Relaxed structures from a DFT study of Ta at the Σ5 (210)[001] symmetric tilt grain boundary in fcc Rh

They can include metastable forms and reference structures, such as a clean host or a free molecule. Learned potentials proposed many of the starting structures, and made any amorphous part.

A periodic cell (Rh149Ta), relaxed in r2SCAN with the first 25 atoms held:
150
Lattice="9.5015 -4.2492 0 0 8.4984 0 0 0 26.248" pbc="T T T"
Rh 6.651 -1.635 1.146
Rh 0.95 2.614 1.146
Rh 4.751 2.614 1.146
Rh 8.551 2.614 1.146
Rh 2.85 6.863 1.146
Rh 8.551 -3.368 1.787
Rh 2.85 0.881 1.787
Rh 6.651 0.881 1.787
Rh 0.95 5.13 1.787
Rh 4.751 5.13 1.787
Rh 8.551 -3.421 24.378
Rh 2.85 0.828 24.378
Rh 6.651 0.828 24.378
Rh 0.95 5.077 24.378
Rh 4.751 5.077 24.378
Rh 6.651 -1.704 25.025
Rh 0.95 2.545 25.025
Rh 4.751 2.545 25.025
Rh 8.551 2.545 25.025
Rh 2.85 6.794 25.025
Rh 0.95 0.021 26.214
Rh 4.751 0.021 26.214
Rh 8.551 0.021 26.214
Rh 2.85 4.27 26.214
Rh 6.651 4.27 26.214
Rh 4.751 -0.815 2.691
Rh 8.552 -0.815 2.691
Rh 2.85 3.434 2.691
Rh 6.651 3.434 2.691
Rh 0.95 7.683 2.691
Rh 6.651 -2.536 3.576
Rh 0.95 1.713 3.577
Rh 4.75 1.713 3.576
Rh 8.551 1.713 3.576
Rh 2.85 5.963 3.576
Rh 2.85 0.031 4.376
Rh 6.651 0.031 4.375
Rh 0.95 4.281 4.374
Rh 4.75 4.28 4.375
Rh 8.551 4.28 4.376
Rh 4.75 -1.672 5.243
Rh 8.551 -1.672 5.244
Rh 2.849 2.577 5.244
Rh 6.65 2.577 5.243
Rh 0.949 6.826 5.245
Rh 0.95 0.883 6.123
Rh 4.751 0.884 6.123
Rh 8.552 0.884 6.123
Rh 2.85 5.133 6.123
Rh 6.651 5.133 6.123
Rh 2.85 -0.805 6.909
Rh 6.65 -0.804 6.908
Rh 0.95 3.446 6.909
Rh 4.751 3.445 6.908
Rh 8.551 3.445 6.909
Rh 8.552 -2.5 7.789
Rh 2.85 1.749 7.789
Rh 6.652 1.749 7.791
Rh 0.95 5.997 7.792
Rh 4.751 5.998 7.791
Rh 0.95 0.045 8.661
Rh 4.751 0.047 8.656
Rh 8.552 0.048 8.66
Rh 2.849 4.297 8.66
Rh 6.651 4.296 8.657
Rh 0.95 2.615 9.447
Rh 6.653 -1.635 9.454
Rh 4.749 2.614 9.454
Rh 8.552 2.615 9.456
Rh 2.85 6.864 9.456
Rh 8.55 -3.36 10.342
Rh 2.85 0.89 10.342
Rh 6.65 0.886 10.34
Rh 4.751 5.135 10.341
Rh 0.949 5.142 10.351
Rh 4.747 -0.815 11.242
Rh 6.654 3.434 11.242
Rh 8.547 -0.81 11.25
Rh 2.855 3.439 11.251
Rh 0.95 7.692 11.257
Rh 6.652 -2.53 11.894
Rh 0.95 1.748 11.87
Rh 4.75 1.719 11.894
Rh 8.547 1.721 11.898
Rh 2.854 5.971 11.898
Rh 6.625 0.01 13.04
Rh 4.778 4.259 13.041
Rh 2.865 -0.015 13.092
Rh 0.951 4.227 13.1
Rh 8.538 4.233 13.092
Rh 0.95 1.59 14.243
Rh 6.65 -2.619 14.266
Rh 4.751 1.63 14.266
Rh 8.543 1.641 14.268
Rh 2.859 5.889 14.268
Rh 4.78 -0.9 14.89
Rh 8.547 -0.879 14.904
Rh 6.623 3.349 14.89
Rh 2.857 3.37 14.904
Rh 0.951 7.631 14.896
Rh 8.556 -3.439 15.809
Rh 2.846 0.811 15.809
Rh 6.645 0.82 15.818
Rh 0.95 5.064 15.811
Rh 4.756 5.069 15.818
Rh 6.657 -1.714 16.699
Ta 0.95 2.545 16.675
Rh 4.745 2.535 16.699
Rh 8.546 2.535 16.703
Rh 2.855 6.784 16.704
Rh 0.951 -0.037 17.498
Rh 4.757 -0.027 17.503
Rh 8.547 -0.032 17.497
Rh 2.855 4.217 17.497
Rh 6.646 4.223 17.503
Rh 8.554 -2.581 18.364
Rh 2.848 1.668 18.365
Rh 6.629 1.7 18.384
Rh 0.95 5.894 18.377
Rh 4.774 5.95 18.384
Rh 2.851 -0.882 19.249
Rh 0.95 3.364 19.232
Rh 8.551 3.366 19.249
Rh 6.657 -0.883 19.251
Rh 4.745 3.366 19.251
Rh 0.951 0.813 20.033
Rh 8.546 0.805 20.037
Rh 2.856 5.054 20.037
Rh 4.77 0.798 20.061
Rh 6.632 5.047 20.061
Rh 4.751 -1.74 20.928
Rh 8.554 -1.743 20.919
Rh 2.849 2.507 20.919
Rh 6.651 2.509 20.928
Rh 0.95 6.755 20.918
Rh 2.849 -0.036 21.787
Rh 6.655 -0.04 21.788
Rh 0.95 4.22 21.814
Rh 4.746 4.209 21.788
Rh 8.553 4.213 21.787
Rh 6.652 -2.605 22.59
Rh 4.75 1.645 22.591
Rh 8.552 1.649 22.586
Rh 0.95 1.652 22.582
Rh 2.851 5.898 22.586
Rh 4.751 -0.873 23.477
Rh 8.548 -0.874 23.474
Rh 2.854 3.375 23.474
Rh 6.651 3.376 23.477
Rh 0.951 7.626 23.474

A slab (Rh149Ta, net moment 7.3 μB), relaxed in r2SCAN with the first 25 atoms held:
150
Lattice="9.5015 -4.2492 0 0 8.4984 0 0 0 37.74" pbc="T T F"
Rh 8.548 -3.457 17.471
Rh 2.847 0.792 17.471
Rh 6.647 0.792 17.471
Rh 0.946 5.041 17.471
Rh 4.747 5.041 17.471
Rh 6.647 -1.758 18.122
Rh 0.947 2.491 18.122
Rh 4.747 2.491 18.122
Rh 8.548 2.491 18.122
Rh 2.847 6.74 18.122
Rh 0.947 0.028 19.313
Rh 4.747 0.028 19.313
Rh 8.548 0.028 19.313
Rh 2.847 4.278 19.313
Rh 6.647 4.278 19.313
Rh 6.647 -1.56 20.485
Rh 0.947 2.688 20.485
Rh 4.747 2.688 20.485
Rh 8.548 2.688 20.485
Rh 2.847 6.938 20.485
Rh 8.548 -3.306 21.118
Rh 2.847 0.943 21.118
Rh 6.647 0.943 21.118
Rh 0.946 5.192 21.118
Rh 4.747 5.192 21.118
Rh 2.846 -0.075 6.494
Rh 6.646 -0.075 6.494
Rh 0.945 4.174 6.494
Rh 4.746 4.174 6.494
Rh 8.546 4.174 6.494
Rh 6.646 -2.635 7.256
Rh 0.945 1.614 7.256
Rh 4.746 1.614 7.256
Rh 8.546 1.614 7.256
Rh 2.845 5.863 7.256
Rh 4.745 -0.954 8.012
Rh 8.546 -0.954 8.012
Rh 2.845 3.295 8.012
Rh 6.645 3.295 8.012
Rh 0.944 7.544 8.012
Rh 8.546 -3.464 8.923
Rh 2.845 0.785 8.923
Rh 6.646 0.785 8.923
Rh 0.945 5.034 8.923
Rh 4.745 5.034 8.923
Rh 6.646 -1.754 9.776
Rh 0.945 2.495 9.776
Rh 4.746 2.495 9.776
Rh 8.546 2.495 9.776
Rh 2.845 6.744 9.776
Rh 0.945 -0.071 10.595
Rh 4.746 -0.071 10.595
Rh 8.547 -0.071 10.595
Rh 2.846 4.179 10.595
Rh 6.646 4.179 10.595
Rh 8.547 -2.624 11.459
Rh 2.846 1.626 11.459
Rh 6.646 1.626 11.459
Rh 0.945 5.875 11.459
Rh 4.746 5.875 11.459
Rh 2.846 -0.931 12.316
Rh 6.647 -0.931 12.317
Rh 0.946 3.318 12.316
Rh 4.747 3.318 12.317
Rh 8.547 3.318 12.316
Rh 0.946 0.76 13.127
Rh 4.746 0.76 13.127
Rh 8.547 0.76 13.127
Rh 2.846 5.01 13.127
Rh 6.647 5.01 13.127
Rh 4.747 -1.781 14.018
Rh 8.547 -1.781 14.018
Rh 2.846 2.468 14.018
Rh 6.647 2.468 14.018
Rh 0.946 6.717 14.018
Rh 2.847 -0.082 14.872
Rh 6.648 -0.083 14.872
Rh 0.947 4.167 14.872
Rh 4.747 4.167 14.872
Rh 8.548 4.167 14.872
Rh 6.647 -2.648 15.671
Rh 0.946 1.601 15.67
Rh 4.747 1.601 15.671
Rh 8.547 1.601 15.671
Rh 2.846 5.851 15.671
Rh 4.747 -0.913 16.567
Rh 8.548 -0.912 16.568
Rh 2.847 3.337 16.567
Rh 6.648 3.337 16.567
Rh 0.947 7.586 16.567
Rh 4.747 -0.755 22.035
Rh 8.545 -0.756 22.037
Rh 2.85 3.494 22.037
Rh 6.647 3.495 22.034
Rh 0.947 7.743 22.038
Rh 6.648 -2.475 22.907
Rh 0.947 1.78 22.914
Rh 4.747 1.774 22.907
Rh 8.547 1.777 22.913
Rh 2.847 6.026 22.913
Rh 2.846 0.093 23.714
Rh 6.651 0.088 23.716
Rh 0.947 4.346 23.697
Rh 4.744 4.337 23.716
Rh 8.549 4.342 23.714
Rh 4.746 -1.615 24.587
Rh 8.547 -1.619 24.598
Rh 2.846 2.63 24.598
Rh 6.647 2.634 24.588
Rh 0.946 6.88 24.599
Rh 4.764 0.927 25.437
Rh 6.631 5.177 25.437
Rh 0.947 0.944 25.462
Rh 8.542 0.934 25.462
Rh 2.852 5.184 25.462
Rh 2.845 -0.751 26.273
Rh 6.655 -0.752 26.277
Rh 0.946 3.492 26.277
Rh 4.738 3.498 26.277
Rh 8.547 3.498 26.273
Rh 6.626 1.83 27.129
Rh 0.945 6.026 27.135
Rh 4.768 6.079 27.128
Rh 8.553 -2.449 27.15
Rh 2.84 1.8 27.15
Rh 0.945 0.122 27.994
Rh 4.751 0.116 27.979
Rh 8.558 0.103 27.994
Rh 2.834 4.352 27.993
Rh 6.641 4.365 27.979
Rh 6.656 -1.594 28.819
Rh 4.737 2.655 28.819
Rh 8.544 2.659 28.814
Rh 2.849 6.907 28.814
Ta 0.945 2.662 28.928
Rh 8.541 -3.326 29.728
Rh 2.85 0.923 29.729
Rh 6.644 0.924 29.708
Rh 0.945 5.199 29.718
Rh 4.748 5.173 29.708
Rh 4.781 -0.78 30.506
Rh 8.518 -0.748 30.532
Rh 2.875 3.5 30.531
Rh 6.611 3.469 30.507
Rh 0.946 7.767 30.511
Rh 6.636 -2.489 31.261
Rh 0.945 1.779 31.304
Rh 4.759 1.76 31.26
Rh 8.539 1.828 31.252
Rh 2.855 6.076 31.252

A slab (Rh149Ta, net moment 6.6 μB), relaxed in r2SCAN with the first 25 atoms held:
150
Lattice="9.5015 -4.2492 0 0 8.4984 0 0 0 37.74" pbc="T T F"
Rh 8.548 -3.457 17.471
Rh 2.847 0.792 17.471
Rh 6.647 0.792 17.471
Rh 0.946 5.041 17.471
Rh 4.747 5.041 17.471
Rh 6.647 -1.758 18.122
Rh 0.947 2.491 18.122
Rh 4.747 2.491 18.122
Rh 8.548 2.491 18.122
Rh 2.847 6.74 18.122
Rh 0.947 0.028 19.313
Rh 4.747 0.028 19.313
Rh 8.548 0.028 19.313
Rh 2.847 4.278 19.313
Rh 6.647 4.278 19.313
Rh 6.647 -1.56 20.485
Rh 0.947 2.688 20.485
Rh 4.747 2.688 20.485
Rh 8.548 2.688 20.485
Rh 2.847 6.938 20.485
Rh 8.548 -3.306 21.118
Rh 2.847 0.943 21.118
Rh 6.647 0.943 21.118
Rh 0.946 5.192 21.118
Rh 4.747 5.192 21.118
Rh 2.845 -0.076 6.494
Rh 6.646 -0.076 6.494
Rh 0.945 4.174 6.494
Rh 4.746 4.174 6.494
Rh 8.546 4.174 6.494
Rh 6.646 -2.635 7.256
Rh 0.945 1.614 7.256
Rh 4.745 1.614 7.256
Rh 8.546 1.614 7.256
Rh 2.845 5.863 7.256
Rh 4.745 -0.954 8.012
Rh 8.545 -0.954 8.012
Rh 2.844 3.295 8.012
Rh 6.645 3.295 8.012
Rh 0.944 7.544 8.012
Rh 8.546 -3.464 8.923
Rh 2.845 0.785 8.923
Rh 6.646 0.785 8.923
Rh 0.945 5.034 8.923
Rh 4.745 5.034 8.923
Rh 6.646 -1.754 9.776
Rh 0.945 2.495 9.776
Rh 4.745 2.495 9.776
Rh 8.546 2.495 9.776
Rh 2.845 6.744 9.776
Rh 0.945 -0.071 10.595
Rh 4.746 -0.071 10.595
Rh 8.547 -0.071 10.595
Rh 2.846 4.178 10.595
Rh 6.646 4.178 10.595
Rh 8.546 -2.624 11.459
Rh 2.845 1.626 11.459
Rh 6.646 1.625 11.459
Rh 0.945 5.875 11.459
Rh 4.746 5.875 11.459
Rh 2.846 -0.932 12.316
Rh 6.647 -0.932 12.317
Rh 0.946 3.318 12.316
Rh 4.747 3.318 12.316
Rh 8.547 3.318 12.317
Rh 0.946 0.76 13.127
Rh 4.746 0.76 13.127
Rh 8.547 0.76 13.127
Rh 2.846 5.009 13.127
Rh 6.647 5.01 13.127
Rh 4.746 -1.781 14.018
Rh 8.547 -1.781 14.018
Rh 2.846 2.468 14.017
Rh 6.647 2.468 14.018
Rh 0.946 6.717 14.018
Rh 2.847 -0.083 14.872
Rh 6.648 -0.083 14.872
Rh 0.947 4.167 14.872
Rh 4.747 4.167 14.872
Rh 8.548 4.167 14.872
Rh 6.647 -2.648 15.671
Rh 0.946 1.601 15.671
Rh 4.746 1.601 15.671
Rh 8.547 1.601 15.671
Rh 2.846 5.85 15.67
Rh 4.747 -0.913 16.567
Rh 8.548 -0.912 16.567
Rh 2.847 3.336 16.567
Rh 6.648 3.337 16.567
Rh 0.947 7.586 16.567
Rh 4.747 -0.756 22.038
Rh 8.55 -0.756 22.037
Rh 2.847 3.495 22.034
Rh 6.646 3.493 22.037
Rh 0.947 7.743 22.038
Rh 6.648 -2.473 22.909
Rh 0.943 1.776 22.911
Rh 4.751 1.776 22.91
Rh 8.547 1.776 22.909
Rh 2.847 6.026 22.912
Rh 2.847 0.095 23.713
Rh 6.648 0.088 23.71
Rh 0.945 4.341 23.717
Rh 4.749 4.341 23.717
Rh 8.548 4.337 23.71
Rh 4.746 -1.616 24.598
Rh 8.551 -1.62 24.599
Rh 2.846 2.642 24.57
Rh 6.643 2.63 24.598
Rh 0.946 6.883 24.598
Rh 0.953 0.939 25.458
Rh 4.741 0.938 25.458
Rh 8.547 0.938 25.455
Rh 2.846 5.182 25.46
Rh 6.648 5.187 25.454
Rh 2.846 -0.754 26.273
Rh 6.661 -0.76 26.257
Rh 0.945 3.494 26.281
Rh 4.747 3.494 26.28
Rh 8.532 3.489 26.257
Rh 8.556 -2.445 27.142
Rh 6.638 1.805 27.142
Rh 0.947 6.046 27.146
Rh 4.745 6.046 27.145
Rh 2.846 1.788 27.164
Rh 0.95 0.108 27.979
Rh 4.742 0.108 27.978
Rh 8.526 0.129 27.979
Rh 2.846 4.341 27.98
Rh 6.667 4.378 27.979
Rh 6.647 -1.598 28.812
Rh 0.96 2.654 28.839
Rh 4.732 2.655 28.839
Rh 8.545 2.651 28.813
Rh 2.846 6.919 28.82
Rh 8.582 -3.334 29.729
Rh 6.609 0.915 29.73
Rh 0.945 5.178 29.738
Rh 4.746 5.177 29.738
Ta 2.845 0.946 29.799
Rh 4.758 -0.763 30.5
Rh 8.528 -0.761 30.479
Rh 6.665 3.488 30.479
Rh 2.846 3.553 30.504
Rh 0.934 7.736 30.5
Rh 6.688 -2.501 31.24
Rh 8.507 1.747 31.24
Rh 0.981 1.78 31.296
Rh 4.71 1.779 31.295
Rh 2.846 6.146 31.276

A slab (Rh149Ta, net moment 4.9 μB), relaxed in r2SCAN with the first 25 atoms held:
150
Lattice="9.5015 -4.2492 0 0 8.4984 0 0 0 37.74" pbc="T T F"
Rh 8.548 -3.457 17.471
Rh 2.847 0.792 17.471
Rh 6.647 0.792 17.471
Rh 0.946 5.041 17.471
Rh 4.747 5.041 17.471
Rh 6.647 -1.758 18.122
Rh 0.947 2.491 18.122
Rh 4.747 2.491 18.122
Rh 8.548 2.491 18.122
Rh 2.847 6.74 18.122
Rh 0.947 0.028 19.313
Rh 4.747 0.028 19.313
Rh 8.548 0.028 19.313
Rh 2.847 4.278 19.313
Rh 6.647 4.278 19.313
Rh 6.647 -1.56 20.485
Rh 0.947 2.688 20.485
Rh 4.747 2.688 20.485
Rh 8.548 2.688 20.485
Rh 2.847 6.938 20.485
Rh 8.548 -3.306 21.118
Rh 2.847 0.943 21.118
Rh 6.647 0.943 21.118
Rh 0.946 5.192 21.118
Rh 4.747 5.192 21.118
Rh 2.846 -0.076 6.494
Rh 6.646 -0.076 6.494
Rh 0.945 4.174 6.494
Rh 4.746 4.173 6.494
Rh 8.546 4.174 6.494
Rh 6.646 -2.636 7.256
Rh 0.945 1.614 7.256
Rh 4.746 1.614 7.256
Rh 8.546 1.614 7.256
Rh 2.845 5.863 7.256
Rh 4.745 -0.954 8.012
Rh 8.545 -0.954 8.012
Rh 2.845 3.295 8.012
Rh 6.645 3.295 8.012
Rh 0.944 7.544 8.012
Rh 8.546 -3.464 8.924
Rh 2.845 0.785 8.923
Rh 6.646 0.785 8.923
Rh 0.945 5.034 8.923
Rh 4.745 5.034 8.923
Rh 6.646 -1.755 9.776
Rh 0.945 2.495 9.776
Rh 4.746 2.495 9.776
Rh 8.546 2.495 9.776
Rh 2.845 6.744 9.776
Rh 0.945 -0.071 10.595
Rh 4.746 -0.071 10.595
Rh 8.547 -0.071 10.595
Rh 2.846 4.178 10.595
Rh 6.646 4.178 10.595
Rh 8.546 -2.624 11.459
Rh 2.846 1.625 11.459
Rh 6.646 1.625 11.459
Rh 0.945 5.875 11.459
Rh 4.746 5.875 11.459
Rh 2.846 -0.932 12.316
Rh 6.647 -0.932 12.317
Rh 0.946 3.318 12.317
Rh 4.747 3.318 12.316
Rh 8.547 3.318 12.316
Rh 0.946 0.76 13.127
Rh 4.746 0.76 13.127
Rh 8.547 0.76 13.127
Rh 2.846 5.009 13.127
Rh 6.647 5.009 13.127
Rh 4.747 -1.781 14.018
Rh 8.547 -1.781 14.018
Rh 2.846 2.468 14.018
Rh 6.647 2.468 14.018
Rh 0.946 6.717 14.018
Rh 2.847 -0.083 14.872
Rh 6.648 -0.083 14.872
Rh 0.947 4.167 14.872
Rh 4.748 4.167 14.872
Rh 8.548 4.167 14.872
Rh 6.647 -2.648 15.671
Rh 0.946 1.601 15.671
Rh 4.747 1.601 15.67
Rh 8.547 1.601 15.67
Rh 2.846 5.85 15.67
Rh 4.747 -0.913 16.567
Rh 8.548 -0.913 16.567
Rh 2.848 3.337 16.567
Rh 6.648 3.336 16.567
Rh 0.947 7.586 16.567
Rh 4.747 -0.756 22.036
Rh 8.548 -0.757 22.035
Rh 2.847 3.493 22.036
Rh 6.648 3.495 22.035
Rh 0.947 7.744 22.035
Rh 6.648 -2.472 22.91
Rh 0.947 1.777 22.91
Rh 4.749 1.776 22.91
Rh 8.548 1.776 22.906
Rh 2.846 6.025 22.909
Rh 2.848 0.09 23.71
Rh 6.646 0.09 23.717
Rh 0.949 4.34 23.717
Rh 4.747 4.34 23.71
Rh 8.548 4.341 23.716
Rh 4.75 -1.619 24.59
Rh 8.548 -1.613 24.6
Rh 2.843 2.631 24.589
Rh 6.647 2.634 24.592
Rh 0.946 6.884 24.592
Rh 8.548 0.945 25.43
Rh 0.945 0.94 25.457
Rh 4.752 0.933 25.456
Rh 2.843 5.183 25.455
Rh 6.649 5.189 25.457
Rh 2.845 -0.753 26.266
Rh 6.65 -0.752 26.283
Rh 0.942 3.498 26.284
Rh 4.748 3.496 26.266
Rh 8.547 3.491 26.277
Rh 8.548 -2.448 27.147
Rh 2.863 1.791 27.119
Rh 6.645 1.798 27.143
Rh 0.948 6.047 27.142
Rh 4.731 6.04 27.12
Rh 0.949 0.109 27.98
Rh 4.751 0.11 27.978
Rh 8.548 0.105 28.015
Rh 2.841 4.359 27.978
Rh 6.644 4.359 27.98
Rh 6.658 -1.595 28.835
Rh 8.547 2.624 28.835
Rh 0.935 2.654 28.835
Rh 4.719 2.676 28.811
Rh 2.874 6.926 28.811
Rh 8.547 -3.373 29.689
Rh 2.839 0.935 29.727
Rh 6.636 0.924 29.73
Rh 0.957 5.174 29.73
Rh 4.753 5.184 29.727
Rh 4.757 -0.76 30.498
Rh 2.837 3.49 30.498
Rh 6.627 3.481 30.475
Rh 0.966 7.731 30.475
Ta 8.547 -0.728 30.57
Rh 6.729 -2.373 31.304
Rh 4.734 1.796 31.251
Rh 8.548 1.763 31.301
Rh 0.865 1.877 31.305
Rh 2.86 6.045 31.251
